Relaxed structures: Pm-3n V3Si(100) on Pm-3n V3Ge(100)

1 cell of V3Si(100) on 1 of V3Ge(100), with [010] along [010]; the film is strained by +1.2% and +1.2% in the plane and −0.9% along its normal. The learned potential PET-MAD placed the film on the substrate, for up to three pairs of terminations. DFT then relaxed up to 6 Å on each side of the interface, with the rest of the substrate held and the rest of the film rigid, and the same atoms of each slab alone.

The interface (5 Ge, 5 Si and 30 V atoms), relaxed in r2SCAN+rVV10:
40
Lattice="4.7298 0 0 0 4.7298 0 0 0 35.84" pbc="T T F"
Ge 2.359 2.366 6.955
V 1.033 4.729 7.023
V 3.694 4.729 7.023
V 4.727 2.366 7.993
V 2.361 1.178 9.287
V 2.363 3.553 9.287
Ge 4.727 0 9.355
V 0 2.365 10.441
V 1.182 0 11.639
V 3.547 0 11.639
Ge 2.365 2.365 11.639
V 4.729 2.365 12.819
Ge 4.729 0 14.002
V 2.364 1.17 13.99
V 2.364 3.56 13.99
V 4.727 2.365 15.185
Ge 2.362 2.365 16.338
V 1.184 0 16.367
V 3.541 0 16.365
V 4.727 2.365 17.518
Si 4.726 0.001 18.67
V 2.361 1.149 18.694
V 2.361 3.582 18.693
V 4.726 2.365 19.828
V 1.196 0.001 20.969
V 3.525 0.001 20.969
Si 2.36 2.366 20.981
V 4.725 2.366 22.148
Si 4.725 0.001 23.282
V 2.36 1.163 23.285
V 2.36 3.567 23.285
V 4.725 2.366 24.429
Si 2.361 2.364 25.548
V 1.2 0 25.585
V 3.519 4.729 25.585
V 4.727 2.366 26.856
V 2.36 1.217 27.818
V 2.361 3.516 27.816
Si 4.727 0.001 27.888
V 4.728 2.364 28.944

The slab of Pm-3n V3Ge(100) alone (5 Ge and 15 V atoms), relaxed in r2SCAN+rVV10:
20
Lattice="4.7298 0 0 0 4.7298 0 0 0 24" pbc="T T F"
Ge 2.359 2.366 6.766
V 1.033 4.729 6.834
V 3.694 4.729 6.834
V 4.727 2.366 7.804
V 2.361 1.178 9.098
V 2.363 3.553 9.098
Ge 4.727 0 9.166
V 0 2.365 10.252
V 1.182 0 11.45
V 3.547 0 11.45
Ge 2.365 2.365 11.45
V 0 2.365 12.615
Ge 0 0 13.765
V 2.365 1.189 13.822
V 2.365 3.541 13.823
V 0 2.365 15.095
V 1.142 0 16.089
V 3.587 0 16.088
Ge 2.365 2.365 16.225
V 4.729 2.362 17.245

The strained slab of Pm-3n V3Si(100) alone (5 Si and 15 V atoms), relaxed in r2SCAN+rVV10:
20
Lattice="4.7298 0 0 0 4.7298 0 0 0 24" pbc="T T F"
Si 4.722 0.002 6.8
V 2.36 1.017 6.952
V 2.354 3.716 6.951
V 4.722 2.366 7.814
V 1.159 0.002 9.13
V 3.556 0.002 9.13
Si 2.357 2.367 9.14
V 4.722 2.367 10.257
Si 4.722 0.002 11.435
V 2.357 1.173 11.425
V 2.357 3.561 11.426
V 4.723 2.368 12.582
V 1.198 0.001 13.739
V 3.516 0 13.738
Si 2.358 2.365 13.701
V 4.724 2.368 15.009
Si 4.724 0.002 16.042
V 2.357 1.218 15.971
V 2.359 3.517 15.969
V 4.726 2.365 17.097

The interface (5 Ge, 5 Si and 30 V atoms), relaxed in r2SCAN+rVV10:
40
Lattice="4.7298 0 0 0 4.7298 0 0 0 35.84" pbc="T T F"
V 4.724 2.364 6.973
Ge 4.727 4.729 7.914
V 2.363 1.23 8.132
V 2.363 3.496 8.119
V 0.002 2.365 9.097
V 1.189 0.002 10.376
V 3.545 0.002 10.376
Ge 2.367 2.367 10.45
V 0.003 2.365 11.575
Ge 0.003 0.001 12.736
V 2.368 1.174 12.751
V 2.368 3.558 12.751
V 0.005 2.366 13.903
V 1.198 0 15.097
V 3.542 0.001 15.1
Ge 2.37 2.366 15.106
V 0.005 2.365 16.28
Ge 0.007 0 17.442
V 2.372 1.174 17.462
V 2.372 3.556 17.463
V 0.007 2.365 18.629
V 1.22 0 19.79
V 3.524 0.001 19.791
Si 2.372 2.365 19.768
V 0.007 2.365 20.93
V 2.373 1.162 22.07
V 2.373 3.567 22.072
Si 0.008 4.729 22.079
V 0.008 2.364 23.227
Si 2.373 2.365 24.386
V 1.201 4.728 24.387
V 3.543 4.728 24.385
V 0.009 2.363 25.549
Si 0.007 4.727 26.639
V 2.373 1.161 26.667
V 2.372 3.565 26.672
V 0.009 2.364 27.963
Si 2.374 2.36 28.923
V 1.079 4.725 28.895
V 3.668 4.726 28.895

The slab of Pm-3n V3Ge(100) alone (5 Ge and 15 V atoms), relaxed in r2SCAN+rVV10:
20
Lattice="4.7298 0 0 0 4.7298 0 0 0 24" pbc="T T F"
V 4.724 2.364 6.772
Ge 4.727 4.729 7.713
V 2.363 1.23 7.931
V 2.363 3.496 7.918
V 0.002 2.365 8.896
V 1.189 0.002 10.175
V 3.545 0.002 10.175
Ge 2.367 2.367 10.249
V 0.003 2.365 11.374
Ge 0.003 0.001 12.549
V 2.367 1.18 12.549
V 2.367 3.551 12.549
V 0.003 2.366 13.726
Ge 2.367 2.366 14.839
V 1.178 0.001 14.917
V 3.556 0.001 14.913
V 0.001 2.365 16.235
V 2.366 1.272 17.141
V 2.366 3.459 17.14
Ge 0.001 0 17.29

The strained slab of Pm-3n V3Si(100) alone (5 Si and 15 V atoms), relaxed in r2SCAN+rVV10:
20
Lattice="4.7298 0 0 0 4.7298 0 0 0 24" pbc="T T F"
V 0.007 2.363 6.866
Si 2.373 2.362 7.924
V 1.17 4.727 8.018
V 3.577 4.727 8.018
V 0.009 2.362 8.989
V 2.374 1.169 10.233
V 2.375 3.554 10.233
Si 0.009 4.726 10.286
V 0.01 2.361 11.417
Si 2.375 2.363 12.557
V 1.202 4.726 12.558
V 3.545 4.726 12.556
V 0.011 2.361 13.72
V 2.374 1.159 14.838
V 2.374 3.563 14.844
Si 0.009 4.725 14.811
V 0.011 2.362 16.135
Si 2.376 2.358 17.094
V 1.081 4.723 17.066
V 3.67 4.724 17.066

The interface (5 Ge, 5 Si and 30 V atoms), relaxed in r2SCAN+rVV10:
40
Lattice="4.7298 0 0 0 4.7298 0 0 0 35.84" pbc="T T F"
V 4.724 2.364 6.678
Ge 4.727 4.729 7.62
V 2.363 1.23 7.838
V 2.363 3.496 7.825
V 0.002 2.365 8.803
V 1.189 0.002 10.082
V 3.545 0.002 10.082
Ge 2.367 2.367 10.156
V 0.003 2.365 11.281
Ge 0.043 0.001 12.431
V 2.41 1.18 12.467
V 2.41 3.553 12.466
V 0.069 2.366 13.661
V 1.272 0.002 14.76
V 3.618 0.002 14.778
Ge 2.442 2.366 14.827
V 0.087 2.367 16.134
Ge 0.106 0.002 16.957
V 2.482 1.194 17.184
V 2.482 3.539 17.184
V 0.26 1.212 19.16
V 0.261 3.521 19.16
Si 2.633 2.367 19.36
V 2.637 0.002 20.151
Si 0.28 0.002 21.447
V 1.446 2.367 21.487
V 3.837 2.367 21.482
V 2.647 0.002 22.586
V 0.285 1.201 23.762
Si 2.651 2.367 23.777
V 0.285 3.532 23.762
V 2.654 0.003 24.916
Si 0.289 0 26.036
V 1.447 2.365 26.073
V 3.858 2.366 26.073
V 2.655 0.003 27.344
V 0.29 1.152 28.304
V 0.288 3.583 28.305
Si 2.655 2.367 28.376
V 2.657 0 29.431
